Relaxed structures from a DFT study of these cases:
- (cyclopentadienyl)tris(dimethylamido)hafnium adsorbed on a full inhibitor layer of trichloro(propyl)silane (bound by Si(nPr)Cl3 → SiC3H7* + 3 Cl*; 1.3 per nm²) on bare W(110)
- the reaction HfCp(NMe2)3 → C11H22HfN3* + H* (by C-H scission; HfCp(NMe2)3 = (cyclopentadienyl)tris(dimethylamido)hafnium) at a full inhibitor layer of trichloro(propyl)silane (bound by Si(nPr)Cl3 → SiC3H7* + 3 Cl*; 1.3 per nm²) on bare W(110)
- (cyclopentadienyl)tris(dimethylamido)hafnium adsorbed on a full inhibitor layer of trichloro(propyl)silane (bound by Si(nPr)Cl3 → SiC3H7* + 3 Cl*; 1.3 per nm²), less one molecule per cell, on bare W(110)
- the reaction HfCp(NMe2)3 → C11H22HfN3* + H* (by C-H scission; HfCp(NMe2)3 = (cyclopentadienyl)tris(dimethylamido)hafnium) at a full inhibitor layer of trichloro(propyl)silane (bound by Si(nPr)Cl3 → SiC3H7* + 3 Cl*; 1.3 per nm²), less one molecule per cell, on bare W(110)

They can include metastable forms and reference structures, such as a clean host or a free molecule. Learned potentials proposed many of the starting structures, and made any amorphous part.

A slab (C17Cl6H37HfN3Si2W84), relaxed in r2SCAN+rVV10 with the first 42 atoms held:
150
Lattice="12.9382 0 0 -5.9863 11.47 0 0 0 30" pbc="T T F"
W 3.862 0.273 6
W 11.586 0.819 6
W 6.373 1.365 6
W 1.159 1.912 6
W 8.883 2.458 6
W 3.669 3.004 6
W -1.545 3.55 6
W 6.179 4.096 6
W 0.965 4.643 6
W 8.69 5.189 6
W 3.476 5.735 6
W -1.738 6.281 6
W 5.986 6.827 6
W 0.772 7.374 6
W 8.497 7.92 6
W 3.283 8.466 6
W -1.931 9.012 6
W 5.793 9.558 6
W 0.579 10.104 6
W -4.635 10.651 6
W 3.09 11.197 6
W 0 0 8.235
W 7.724 0.546 8.235
W 2.51 1.092 8.235
W 10.235 1.639 8.235
W 5.021 2.185 8.235
W -0.193 2.731 8.235
W 7.531 3.277 8.235
W 2.317 3.823 8.235
W 10.042 4.37 8.235
W 4.828 4.916 8.235
W -0.386 5.462 8.235
W 7.338 6.008 8.235
W 2.124 6.554 8.235
W -3.09 7.101 8.235
W 4.635 7.647 8.235
W -0.579 8.193 8.235
W 7.145 8.739 8.235
W 1.931 9.285 8.235
W -3.283 9.832 8.235
W 4.441 10.378 8.235
W -0.772 10.924 8.235
W 0.755 7.378 10.433
W 8.515 7.913 10.446
W 3.075 11.205 10.447
W 3.852 0.282 10.476
W 11.582 0.803 10.482
W 6.37 1.376 10.466
W 1.164 1.923 10.505
W 8.881 2.45 10.466
W 3.666 3.013 10.503
W -1.532 3.549 10.477
W 6.194 4.081 10.452
W 0.973 4.65 10.502
W 8.702 5.189 10.458
W 3.48 5.736 10.488
W -1.717 6.284 10.456
W 6.001 6.837 10.481
W 3.285 8.483 10.483
W -1.936 9.01 10.463
W 5.789 9.555 10.484
W 0.573 10.114 10.467
W -4.652 10.639 10.479
W 2.454 1.045 12.638
W 10.265 1.695 12.643
W -0.209 2.651 12.636
W 7.56 3.327 12.622
W 10.035 4.344 12.601
W 4.895 4.972 12.63
W 2.109 6.648 12.621
W -3.084 7.088 12.601
W 1.877 9.261 12.619
W -3.258 9.857 12.644
W -0.776 10.939 12.584
W 7.718 0.549 12.666
W 4.972 2.198 12.683
W -0.34 5.494 12.661
W 7.332 5.947 12.652
W -0.612 8.15 12.661
W 7.243 8.684 12.685
W 4.358 10.435 12.699
W 6.934 11.444 12.721
W 4.64 7.673 12.762
W 2.395 3.957 12.883
Si 3.557 5.916 14.489
Si 5.875 9.65 14.463
Cl 6.828 2.056 14.58
Cl 3.288 2.207 14.638
Cl 0.442 3.992 14.595
Cl 8.257 7.208 14.594
Cl -1.515 9.687 14.605
Cl 2.575 10.539 14.603
H 9.91 1.812 14.739
H 9.847 4.398 14.982
H 11.396 1.979 15.724
C 10.309 1.868 15.812
H -4.427 10.314 15.796
H 7.461 4.649 15.922
H 5.723 4.426 15.987
C 10.132 4.225 16.058
H -1.718 4.343 16.117
H 1.138 6.266 16.086
H 10.063 0.897 16.242
C 3.214 5.693 16.349
H 2.573 8.352 16.258
C 5.842 9.558 16.353
N 9.675 2.939 16.496
H 3.156 4.608 16.488
C 6.606 4.666 16.599
H 9.656 5.039 16.613
H 6.087 8.524 16.63
H 12.548 0.09 16.742
H 4.801 9.719 16.654
C 1.929 6.374 16.837
H 0.676 11.082 16.788
H 4.072 6.037 16.937
C -4.688 10.233 16.855
H 6.478 5.7 16.962
C 2.149 7.849 17.131
C 6.775 10.539 17.075
H -4.445 9.218 17.182
H 5.95 1.129 17.352
H 1.217 8.358 17.39
H -4.05 10.927 17.407
C 6.591 0.297 17.645
H 2.88 10.426 17.591
N 6.775 3.724 17.681
H 1.572 5.866 17.742
N 7.905 0.771 18.046
H 4.717 3.397 17.992
H 2.849 7.98 17.963
H 6.55 10.511 18.148
Hf 8.467 2.722 18.158
C 2.76 11.126 18.428
C 5.619 3.689 18.55
H 0.112 11.215 18.461
H 3.757 11.461 18.725
H -1.804 4.363 18.861
H 5.415 4.667 19.013
H 2.33 10.551 19.264
H 5.753 2.957 19.353
C 10.362 3.872 19.434
H 11.16 1.805 19.653
H 8.847 5.48 19.723
C 10.373 2.519 19.851
C 9.161 4.46 19.888
C 9.177 2.27 20.563
C 8.425 3.468 20.583
H 8.883 1.33 21.004
H 7.463 3.608 21.053

A slab (C17Cl6H37HfN3Si2W84), relaxed in r2SCAN+rVV10 with the first 42 atoms held:
150
Lattice="12.9382 0 0 -5.9863 11.47 0 0 0 30" pbc="T T F"
W 3.862 0.273 6
W 11.586 0.819 6
W 6.373 1.365 6
W 1.159 1.912 6
W 8.883 2.458 6
W 3.669 3.004 6
W -1.545 3.55 6
W 6.179 4.096 6
W 0.965 4.643 6
W 8.69 5.189 6
W 3.476 5.735 6
W -1.738 6.281 6
W 5.986 6.827 6
W 0.772 7.374 6
W 8.497 7.92 6
W 3.283 8.466 6
W -1.931 9.012 6
W 5.793 9.558 6
W 0.579 10.104 6
W -4.635 10.651 6
W 3.09 11.197 6
W 0 0 8.235
W 7.724 0.546 8.235
W 2.51 1.092 8.235
W 10.235 1.639 8.235
W 5.021 2.185 8.235
W -0.193 2.731 8.235
W 7.531 3.277 8.235
W 2.317 3.823 8.235
W 10.042 4.37 8.235
W 4.828 4.916 8.235
W -0.386 5.462 8.235
W 7.338 6.008 8.235
W 2.124 6.554 8.235
W -3.09 7.101 8.235
W 4.635 7.647 8.235
W -0.579 8.193 8.235
W 7.145 8.739 8.235
W 1.931 9.285 8.235
W -3.283 9.832 8.235
W 4.441 10.378 8.235
W -0.772 10.924 8.235
W 0.754 7.377 10.431
W 8.516 7.913 10.445
W 3.074 11.206 10.446
W 3.851 0.282 10.478
W 11.582 0.803 10.483
W 6.369 1.376 10.468
W 1.164 1.924 10.508
W 8.882 2.45 10.466
W 3.665 3.012 10.507
W -1.531 3.549 10.477
W 6.193 4.08 10.453
W 0.972 4.649 10.503
W 8.703 5.187 10.458
W 3.479 5.734 10.487
W -1.718 6.284 10.456
W 6.002 6.837 10.479
W 3.284 8.484 10.479
W -1.936 9.01 10.464
W 5.79 9.557 10.483
W 0.572 10.114 10.468
W -4.652 10.639 10.481
W 2.454 1.046 12.643
W 10.266 1.696 12.646
W -0.208 2.653 12.642
W 7.564 3.327 12.624
W 10.036 4.344 12.597
W 4.897 4.975 12.63
W 2.106 6.649 12.611
W -3.086 7.086 12.603
W 1.875 9.262 12.615
W -3.26 9.856 12.648
W -0.778 10.937 12.587
W 7.721 0.546 12.667
W 4.969 2.199 12.681
W -0.34 5.491 12.662
W 7.335 5.946 12.653
W 4.641 7.677 12.745
W -0.612 8.148 12.659
W 7.247 8.681 12.683
W 4.352 10.439 12.693
W 6.935 11.443 12.72
W 2.4 3.966 12.908
Si 5.857 9.629 14.447
Si 3.565 5.939 14.477
Cl 6.836 2.05 14.573
Cl 3.288 2.21 14.644
Cl 0.432 4.008 14.61
Cl 8.247 7.2 14.605
Cl -1.512 9.673 14.603
Cl 2.573 10.514 14.611
H 9.929 1.772 14.751
H 9.824 4.331 15.053
C 10.284 1.806 15.841
H 11.372 1.942 15.792
H 5.657 4.435 15.957
H 7.402 4.621 15.98
C 10.061 4.145 16.136
H 10.044 0.817 16.234
H -1.792 4.271 16.243
H 1.194 6.681 16.194
H 2.309 8.017 16.229
C 3.268 6.088 16.344
C 5.897 9.591 16.332
H 12.882 0.024 16.547
N 9.605 2.843 16.532
C 6.521 4.592 16.622
H 6.028 8.547 16.644
H -4.962 10.124 16.557
H 9.556 4.942 16.69
H 3.073 5.087 16.749
C 2.112 7.036 16.675
H 4.915 9.908 16.702
H 0.571 10.853 16.677
H 4.193 6.439 16.815
C 7.004 10.47 16.922
H 6.398 5.585 17.086
H 5.843 0.926 17.164
C 6.467 0.1 17.506
N 6.622 3.542 17.611
H 2.716 10.184 17.584
H 4.551 3.189 17.751
N 7.774 0.575 17.932
Hf 8.307 2.536 18.113
C 1.893 7.186 18.176
H -0.043 11.053 18.325
C 5.41 3.434 18.394
H 1.068 7.869 18.391
C 6.988 10.472 18.446
C 2.598 10.932 18.382
H 1.661 6.222 18.637
H 2.788 7.579 18.665
H 3.598 11.261 18.677
H 7.132 9.463 18.84
H 6.028 10.835 18.823
H 5.169 4.371 18.92
H -5.165 11.11 18.855
H -2.095 4.282 19.015
H 5.491 2.637 19.139
H 2.145 10.413 19.242
C 10.074 3.722 19.526
H 10.977 1.693 19.692
H 8.461 5.23 19.813
C 10.143 2.353 19.884
C 8.823 4.222 19.949
C 8.932 2.008 20.524
C 8.113 3.161 20.561
H 8.672 1.033 20.908
H 7.122 3.223 20.985

A slab (C17Cl6H37HfN3Si2W84), relaxed in r2SCAN+rVV10 with the first 42 atoms held:
150
Lattice="12.9382 0 0 -5.9863 11.47 0 0 0 30" pbc="T T F"
W 3.862 0.273 6
W 11.586 0.819 6
W 6.373 1.365 6
W 1.159 1.912 6
W 8.883 2.458 6
W 3.669 3.004 6
W -1.545 3.55 6
W 6.179 4.096 6
W 0.965 4.643 6
W 8.69 5.189 6
W 3.476 5.735 6
W -1.738 6.281 6
W 5.986 6.827 6
W 0.772 7.374 6
W 8.497 7.92 6
W 3.283 8.466 6
W -1.931 9.012 6
W 5.793 9.558 6
W 0.579 10.104 6
W -4.635 10.651 6
W 3.09 11.197 6
W 0 0 8.235
W 7.724 0.546 8.235
W 2.51 1.092 8.235
W 10.235 1.639 8.235
W 5.021 2.185 8.235
W -0.193 2.731 8.235
W 7.531 3.277 8.235
W 2.317 3.823 8.235
W 10.042 4.37 8.235
W 4.828 4.916 8.235
W -0.386 5.462 8.235
W 7.338 6.008 8.235
W 2.124 6.554 8.235
W -3.09 7.101 8.235
W 4.635 7.647 8.235
W -0.579 8.193 8.235
W 7.145 8.739 8.235
W 1.931 9.285 8.235
W -3.283 9.832 8.235
W 4.441 10.378 8.235
W -0.772 10.924 8.235
W 0.753 7.377 10.43
W 8.516 7.915 10.437
W 3.07 11.208 10.443
W 3.851 0.28 10.477
W 11.586 0.8 10.475
W 6.375 1.386 10.481
W 1.171 1.924 10.501
W 8.88 2.46 10.478
W 3.667 3.018 10.507
W -1.53 3.543 10.465
W 6.195 4.081 10.467
W 0.972 4.648 10.501
W 8.698 5.183 10.464
W 3.472 5.732 10.484
W -1.724 6.275 10.456
W 5.997 6.839 10.478
W 3.282 8.481 10.48
W -1.935 9.012 10.461
W 5.788 9.556 10.475
W 0.572 10.111 10.465
W -4.651 10.64 10.479
W 2.449 1.042 12.645
W 10.274 1.67 12.61
W -0.198 2.657 12.62
W 7.328 5.991 12.619
W 2.114 6.644 12.617
W -3.098 7.096 12.588
W 1.87 9.258 12.611
W -0.777 10.923 12.584
W 7.724 0.547 12.662
W 4.978 2.171 12.666
W 10.025 4.355 12.657
W 4.869 4.976 12.661
W -0.341 5.484 12.654
W 4.629 7.679 12.746
W -0.612 8.147 12.657
W 7.242 8.688 12.678
W -3.251 9.863 12.653
W 4.356 10.429 12.687
W 6.945 11.442 12.708
W 7.623 3.293 12.76
W 2.399 3.967 12.917
H 6.498 4.71 13.753
Si 5.864 9.648 14.449
Si 3.524 5.939 14.512
H 9.896 1.311 14.612
Cl 6.671 1.979 14.634
Cl 3.239 2.215 14.645
Cl 0.41 3.998 14.606
H 10.026 4.734 14.567
Cl 8.265 7.257 14.598
Cl -1.504 9.666 14.614
Cl 2.572 10.513 14.609
C 9.115 3.984 14.745
H 11.325 2.324 15.118
H 8.37 4.674 15.151
C 10.325 1.989 15.416
N 9.41 3.033 15.73
H 1.541 8.044 15.732
H -4.399 10.203 15.801
H 10.438 1.292 16.252
H 6.16 5.578 16.333
C 5.827 9.644 16.344
C 3.352 5.974 16.405
H 1.206 5.699 16.503
H 12.628 0.171 16.553
H 4.789 9.851 16.63
H 6.049 8.627 16.689
H -1.078 4.562 16.832
H 3.668 4.985 16.756
H 4.095 6.684 16.787
C 1.599 7.788 16.792
H 5.297 3.298 16.934
C -4.688 10.249 16.854
H 7.807 1.181 16.979
C 1.97 6.324 16.972
H -2.976 6.434 17.04
C 6.788 10.648 16.996
H 7.58 6.187 17.184
H 0.628 8.009 17.242
C 6.705 5.544 17.289
H 2.345 8.441 17.256
H -4.508 9.264 17.296
H -4.029 10.967 17.347
H 2.88 11.359 17.541
N 7.083 4.189 17.635
Hf 9.005 3.519 17.737
C -1.719 4.714 17.687
C -2.728 5.703 17.798
C 8.245 0.732 17.878
C 5.9 3.378 17.851
H 1.957 6.071 18.039
H 6.048 5.985 18.056
H 6.534 10.743 18.059
H 6.163 2.366 18.165
H 7.423 0.319 18.479
N 9.036 1.701 18.628
H 5.258 3.814 18.63
C -1.713 3.96 18.88
H -1.069 3.119 19.092
C 9.595 5.56 19.066
H 10.328 0.248 19.44
H 8.78 6.156 19.448
C 10.216 4.478 19.731
C 9.667 1.067 19.761
H 10.261 1.78 20.33
H 8.921 0.629 20.439
H 9.959 4.112 20.713

A slab (C17Cl6H37HfN3Si2W84), relaxed in r2SCAN+rVV10 with the first 42 atoms held:
150
Lattice="12.9382 0 0 -5.9863 11.47 0 0 0 30" pbc="T T F"
W 3.862 0.273 6
W 11.586 0.819 6
W 6.373 1.365 6
W 1.159 1.912 6
W 8.883 2.458 6
W 3.669 3.004 6
W -1.545 3.55 6
W 6.179 4.096 6
W 0.965 4.643 6
W 8.69 5.189 6
W 3.476 5.735 6
W -1.738 6.281 6
W 5.986 6.827 6
W 0.772 7.374 6
W 8.497 7.92 6
W 3.283 8.466 6
W -1.931 9.012 6
W 5.793 9.558 6
W 0.579 10.104 6
W -4.635 10.651 6
W 3.09 11.197 6
W 0 0 8.235
W 7.724 0.546 8.235
W 2.51 1.092 8.235
W 10.235 1.639 8.235
W 5.021 2.185 8.235
W -0.193 2.731 8.235
W 7.531 3.277 8.235
W 2.317 3.823 8.235
W 10.042 4.37 8.235
W 4.828 4.916 8.235
W -0.386 5.462 8.235
W 7.338 6.008 8.235
W 2.124 6.554 8.235
W -3.09 7.101 8.235
W 4.635 7.647 8.235
W -0.579 8.193 8.235
W 7.145 8.739 8.235
W 1.931 9.285 8.235
W -3.283 9.832 8.235
W 4.441 10.378 8.235
W -0.772 10.924 8.235
W 0.754 7.378 10.43
W 8.516 7.916 10.436
W 3.068 11.208 10.441
W 3.85 0.28 10.478
W 11.584 0.801 10.478
W 6.375 1.386 10.482
W 1.169 1.925 10.502
W 8.881 2.46 10.479
W 3.667 3.017 10.506
W -1.529 3.543 10.466
W 6.196 4.081 10.467
W 0.972 4.647 10.499
W 8.699 5.183 10.464
W 3.473 5.733 10.482
W -1.723 6.275 10.454
W 5.999 6.839 10.477
W 3.282 8.481 10.48
W -1.936 9.012 10.462
W 5.785 9.554 10.477
W 0.572 10.11 10.466
W -4.653 10.641 10.479
W 2.447 1.042 12.643
W 10.27 1.67 12.616
W -0.2 2.66 12.625
W 7.33 5.995 12.616
W 2.113 6.643 12.608
W -3.095 7.097 12.584
W 1.869 9.257 12.617
W -0.78 10.921 12.582
W 7.724 0.545 12.666
W 4.977 2.169 12.662
W 10.027 4.355 12.657
W 4.873 4.974 12.659
W -0.34 5.484 12.652
W -0.611 8.146 12.658
W 7.242 8.691 12.676
W -3.254 9.865 12.657
W 4.346 10.435 12.682
W 6.94 11.442 12.703
W 7.627 3.294 12.761
W 4.628 7.679 12.754
W 2.397 3.966 12.908
H 6.498 4.71 13.749
Si 5.84 9.625 14.438
Si 3.532 5.925 14.503
Cl 6.674 1.966 14.619
Cl 3.237 2.215 14.643
Cl 0.423 4.012 14.615
H 10.02 4.731 14.569
Cl 8.283 7.265 14.593
Cl -1.513 9.667 14.615
Cl 2.564 10.502 14.627
H 9.896 1.344 14.653
C 9.094 4.004 14.742
H 8.355 4.708 15.13
H 11.295 2.362 15.207
C 10.289 2.021 15.474
N 9.361 3.067 15.752
H -0.165 0.337 16.067
H 1.038 6.488 16.066
H 10.372 1.329 16.32
H 2.06 7.876 16.311
C 5.905 9.844 16.313
C 3.126 6 16.354
H 6.236 6.089 16.428
H -5.009 10.568 16.507
H 5.347 3.836 16.585
H 4.896 10.119 16.644
H 2.975 4.97 16.701
C 1.887 6.85 16.655
C 6.916 10.928 16.711
H 6.145 8.89 16.797
H 7.749 1.223 16.945
H -1.069 4.464 16.856
H 3.991 6.388 16.901
H -2.828 6.477 16.982
C 6.768 5.916 17.376
H 7.655 6.549 17.37
C 5.897 3.72 17.532
N 7.112 4.518 17.531
H 6.113 2.657 17.661
Hf 8.953 3.65 17.729
C -1.712 4.686 17.695
C -2.642 5.754 17.765
H 2.664 11.415 17.759
C 8.048 0.851 17.929
C 1.526 6.849 18.136
H 6.106 6.258 18.189
C 6.782 11.344 18.171
H 5.221 4.026 18.345
H 0.634 7.449 18.328
H 11.779 0.303 18.36
H 0.579 0.622 18.442
H 7.139 0.545 18.465
H 1.324 5.834 18.488
N 8.809 1.849 18.67
H 2.343 7.253 18.74
H 6.902 10.487 18.839
C -1.782 3.965 18.909
C 9.655 5.691 19.025
H -1.211 3.081 19.153
H 8.886 6.358 19.383
C 10.18 4.584 19.729
H 9.829 0.368 19.773
C 9.254 1.292 19.929
H 9.884 1.994 20.472
H 8.402 1.032 20.574
H 9.884 4.271 20.719

A slab (C14Cl3H30HfN3SiW84), relaxed in r2SCAN+rVV10 with the first 42 atoms held:
136
Lattice="12.9382 0 0 -5.9863 11.47 0 0 0 27.5" pbc="T T F"
W 3.862 0.273 6
W 11.586 0.819 6
W 6.373 1.365 6
W 1.159 1.912 6
W 8.883 2.458 6
W 3.669 3.004 6
W -1.545 3.55 6
W 6.179 4.096 6
W 0.965 4.643 6
W 8.69 5.189 6
W 3.476 5.735 6
W -1.738 6.281 6
W 5.986 6.827 6
W 0.772 7.374 6
W 8.497 7.92 6
W 3.283 8.466 6
W -1.931 9.012 6
W 5.793 9.558 6
W 0.579 10.104 6
W -4.635 10.651 6
W 3.09 11.197 6
W 0 0 8.235
W 7.724 0.546 8.235
W 2.51 1.092 8.235
W 10.235 1.639 8.235
W 5.021 2.185 8.235
W -0.193 2.731 8.235
W 7.531 3.277 8.235
W 2.317 3.823 8.235
W 10.042 4.37 8.235
W 4.828 4.916 8.235
W -0.386 5.462 8.235
W 7.338 6.008 8.235
W 2.124 6.554 8.235
W -3.09 7.101 8.235
W 4.635 7.647 8.235
W -0.579 8.193 8.235
W 7.145 8.739 8.235
W 1.931 9.285 8.235
W -3.283 9.832 8.235
W 4.441 10.378 8.235
W -0.772 10.924 8.235
W 6.196 4.085 10.444
W 0.75 7.389 10.419
W 3.862 0.272 10.473
W 11.577 0.8 10.483
W 6.381 1.363 10.484
W 1.17 1.925 10.48
W 8.889 2.428 10.487
W 3.67 3.015 10.495
W -1.55 3.534 10.473
W 0.957 4.651 10.466
W 8.691 5.183 10.455
W 3.462 5.74 10.468
W -1.741 6.284 10.464
W 5.972 6.821 10.481
W 8.497 7.926 10.466
W 3.294 8.487 10.5
W -1.938 9.019 10.471
W 5.781 9.551 10.477
W 0.591 10.12 10.486
W -4.633 10.664 10.455
W 3.1 11.215 10.504
W 0.046 0.009 12.575
W 5.033 2.115 12.615
W -0.21 2.761 12.596
W 7.53 3.294 12.604
W 10.008 4.4 12.614
W -0.414 5.488 12.604
W 7.373 6.055 12.61
W 2.041 6.584 12.602
W -3.114 7.081 12.632
W -0.607 8.167 12.617
W 7.17 8.711 12.588
W 1.957 9.29 12.611
W -3.307 9.833 12.649
W -0.759 10.964 12.606
W 2.491 1.117 12.692
W 2.328 3.866 12.737
W 4.9 4.893 12.668
W 4.635 7.564 12.743
W 10.234 1.608 12.787
W 4.516 10.345 12.804
W 7.785 0.512 12.852
Si 3.386 5.742 14.427
Cl 5.871 3.522 14.541
H 1.145 9.381 14.606
Cl -1.6 9.621 14.565
H -0.484 3.3 14.658
H 10.257 4.371 14.71
N 10.607 2.256 14.946
Cl 2.499 2.366 14.854
H 5.297 7.988 14.913
H 6.96 9.452 14.967
N 4.925 10.061 15.047
H 6.741 11.202 15.093
N 1.575 11.461 15.098
H -0.329 1.566 15.184
H 8.816 3.368 15.192
H 5.556 0.68 15.336
C -0.927 2.466 15.286
C 9.892 3.477 15.303
H 3.6 8.408 15.31
C 1.493 10.038 15.441
C 6.332 10.239 15.422
Hf 9.672 0.351 15.495
C 4.632 8.695 15.475
C 6.529 0.746 15.831
H 2.441 9.636 15.81
H 6.809 1.793 15.879
H 1.219 7.238 15.876
H 0.757 9.852 16.229
H -0.791 2.858 16.303
H 10.117 3.807 16.325
C 3.386 5.504 16.311
H 1.348 4.802 16.376
H 3.877 4.542 16.489
H 4.899 8.523 16.527
H 6.471 10.159 16.508
H 4.013 6.267 16.785
H 6.425 0.375 16.854
C 1.981 5.509 16.925
C 1.334 6.886 16.906
H 0.342 6.874 17.364
H 1.947 7.611 17.453
H 10.645 2.597 17.735
H 12.05 0.347 17.766
C 10.973 0.412 17.77
C 8.86 1.285 17.795
C 10.229 1.605 17.751
H 8.045 1.991 17.815
C 4.07 10.809 17.88
C 2.772 11.345 17.899
H 2.037 5.14 17.955
H 4.32 9.764 17.975
H 1.862 10.777 18.01

A slab (C14Cl3H30HfN3SiW84), relaxed in r2SCAN+rVV10 with the first 42 atoms held:
136
Lattice="12.9382 0 0 -5.9863 11.47 0 0 0 27.5" pbc="T T F"
W 3.862 0.273 6
W 11.586 0.819 6
W 6.373 1.365 6
W 1.159 1.912 6
W 8.883 2.458 6
W 3.669 3.004 6
W -1.545 3.55 6
W 6.179 4.096 6
W 0.965 4.643 6
W 8.69 5.189 6
W 3.476 5.735 6
W -1.738 6.281 6
W 5.986 6.827 6
W 0.772 7.374 6
W 8.497 7.92 6
W 3.283 8.466 6
W -1.931 9.012 6
W 5.793 9.558 6
W 0.579 10.104 6
W -4.635 10.651 6
W 3.09 11.197 6
W 0 0 8.235
W 7.724 0.546 8.235
W 2.51 1.092 8.235
W 10.235 1.639 8.235
W 5.021 2.185 8.235
W -0.193 2.731 8.235
W 7.531 3.277 8.235
W 2.317 3.823 8.235
W 10.042 4.37 8.235
W 4.828 4.916 8.235
W -0.386 5.462 8.235
W 7.338 6.008 8.235
W 2.124 6.554 8.235
W -3.09 7.101 8.235
W 4.635 7.647 8.235
W -0.579 8.193 8.235
W 7.145 8.739 8.235
W 1.931 9.285 8.235
W -3.283 9.832 8.235
W 4.441 10.378 8.235
W -0.772 10.924 8.235
W 0.751 7.389 10.42
W -4.643 10.654 10.448
W 3.858 0.272 10.475
W 11.575 0.801 10.486
W 6.385 1.365 10.468
W 1.169 1.926 10.472
W 8.882 2.427 10.49
W 3.672 3.015 10.493
W -1.545 3.531 10.471
W 6.195 4.08 10.453
W 0.959 4.651 10.469
W 8.69 5.184 10.466
W 3.465 5.735 10.468
W -1.742 6.284 10.463
W 5.973 6.816 10.488
W 8.491 7.918 10.471
W 3.291 8.49 10.501
W -1.938 9.019 10.464
W 5.779 9.55 10.478
W 0.592 10.123 10.487
W 3.102 11.219 10.503
W 0.037 0.001 12.576
W 2.476 1.059 12.635
W 4.988 2.153 12.637
W -0.166 2.757 12.608
W 7.477 3.246 12.603
W 10.054 4.397 12.589
W -0.39 5.482 12.609
W 2.053 6.597 12.607
W -3.109 7.067 12.633
W -0.599 8.158 12.621
W 7.149 8.704 12.596
W 1.952 9.308 12.608
W -3.308 9.806 12.649
W -0.76 10.951 12.583
W 4.913 4.886 12.678
W 7.389 6.055 12.664
W 4.608 7.598 12.703
W 10.243 1.619 12.78
W 2.363 3.863 12.753
W 4.491 10.366 12.824
W 7.755 0.558 12.862
Si 3.365 5.694 14.429
H -0.412 3.291 14.639
H 10.343 4.408 14.648
Cl 6.658 4.701 14.626
Cl -1.62 9.641 14.561
Cl 3.225 2.199 14.684
H 1.079 9.557 14.708
N 10.649 2.286 14.924
H 5.127 7.999 14.99
H 6.836 9.405 15.033
N 7.516 0.167 15.101
N 4.826 10.084 15.077
H -0.305 1.547 15.155
H 8.885 3.431 15.172
H 6.68 11.155 15.195
C -0.881 2.461 15.26
C 9.963 3.529 15.259
H 3.432 8.48 15.271
H 5.486 0.711 15.368
Hf 9.636 0.431 15.503
H 6.631 2.041 15.508
C 4.46 8.734 15.505
C 1.398 10.234 15.527
C 6.229 10.204 15.494
C 6.473 0.989 15.743
H 2.334 9.83 15.931
H -0.735 2.851 16.276
H 10.208 3.884 16.269
C 3.461 5.642 16.32
H 0.651 10.121 16.317
H 3.638 4.597 16.603
H 4.651 8.577 16.576
H 6.329 10.092 16.581
H 1.337 5.583 16.672
H 4.346 6.198 16.651
H 1.996 7.193 16.673
H 6.477 0.859 16.83
C 2.2 6.169 17.007
C 10.253 1.714 17.727
H 8.096 2.24 17.741
H 10.73 2.677 17.689
H 11.988 0.343 17.799
C 10.918 0.478 17.789
C 8.865 1.483 17.764
C 8.673 0.088 17.912
C 3.948 10.937 17.916
H 4.129 9.881 18.039
H 1.741 11.055 18.026
C 2.302 6.132 18.527
H 2.474 5.112 18.881
H 3.138 6.743 18.877
H 1.392 6.504 19.002

A slab (C3Cl3H7SiW84), relaxed in r2SCAN+rVV10 with the first 42 atoms held:
98
Lattice="12.9382 0 0 -5.9863 11.47 0 0 0 25" pbc="T T F"
W 3.862 0.273 6
W 11.586 0.819 6
W 6.373 1.365 6
W 1.159 1.912 6
W 8.883 2.458 6
W 3.669 3.004 6
W -1.545 3.55 6
W 6.179 4.096 6
W 0.965 4.643 6
W 8.69 5.189 6
W 3.476 5.735 6
W -1.738 6.281 6
W 5.986 6.827 6
W 0.772 7.374 6
W 8.497 7.92 6
W 3.283 8.466 6
W -1.931 9.012 6
W 5.793 9.558 6
W 0.579 10.104 6
W -4.635 10.651 6
W 3.09 11.197 6
W 0 0 8.235
W 7.724 0.546 8.235
W 2.51 1.092 8.235
W 10.235 1.639 8.235
W 5.021 2.185 8.235
W -0.193 2.731 8.235
W 7.531 3.277 8.235
W 2.317 3.823 8.235
W 10.042 4.37 8.235
W 4.828 4.916 8.235
W -0.386 5.462 8.235
W 7.338 6.008 8.235
W 2.124 6.554 8.235
W -3.09 7.101 8.235
W 4.635 7.647 8.235
W -0.579 8.193 8.235
W 7.145 8.739 8.235
W 1.931 9.285 8.235
W -3.283 9.832 8.235
W 4.441 10.378 8.235
W -0.772 10.924 8.235
W 0.752 7.385 10.427
W 3.856 0.274 10.491
W 11.587 0.816 10.472
W 6.385 1.365 10.456
W 1.168 1.929 10.491
W 8.9 2.446 10.46
W 3.675 3.013 10.504
W -1.538 3.546 10.474
W 6.2 4.078 10.462
W 0.965 4.65 10.473
W 8.693 5.182 10.477
W 3.467 5.729 10.473
W -1.739 6.286 10.466
W 5.98 6.816 10.489
W 8.492 7.92 10.474
W 3.278 8.467 10.48
W -1.94 9.019 10.48
W 5.783 9.545 10.477
W 0.572 10.103 10.477
W -4.646 10.653 10.464
W 3.093 11.195 10.465
W -0.002 0.011 12.623
W 7.716 0.548 12.617
W 10.236 1.63 12.628
W -0.195 2.731 12.63
W 7.511 3.244 12.639
W 10.067 4.362 12.617
W -0.388 5.45 12.626
W 2.055 6.603 12.618
W -3.105 7.045 12.626
W -0.579 8.152 12.643
W 7.125 8.721 12.637
W 1.956 9.311 12.623
W 4.442 10.368 12.635
W -0.731 10.953 12.636
W 2.459 1.053 12.652
W 4.995 2.147 12.671
W 4.906 4.912 12.678
W 7.389 6.063 12.674
W 4.603 7.637 12.71
W -3.315 9.808 12.669
W 2.343 3.892 12.783
Si 3.434 5.81 14.456
Cl 3.294 2.243 14.623
Cl 6.674 4.649 14.581
Cl -1.559 9.614 14.555
C 3.501 5.774 16.336
H 3.71 4.744 16.648
H 1.365 5.691 16.638
H 4.362 6.377 16.649
H 2.02 7.311 16.65
C 2.214 6.288 16.988
C 2.288 6.245 18.509
H 2.449 5.225 18.864
H 3.114 6.859 18.877
H 1.367 6.617 18.961
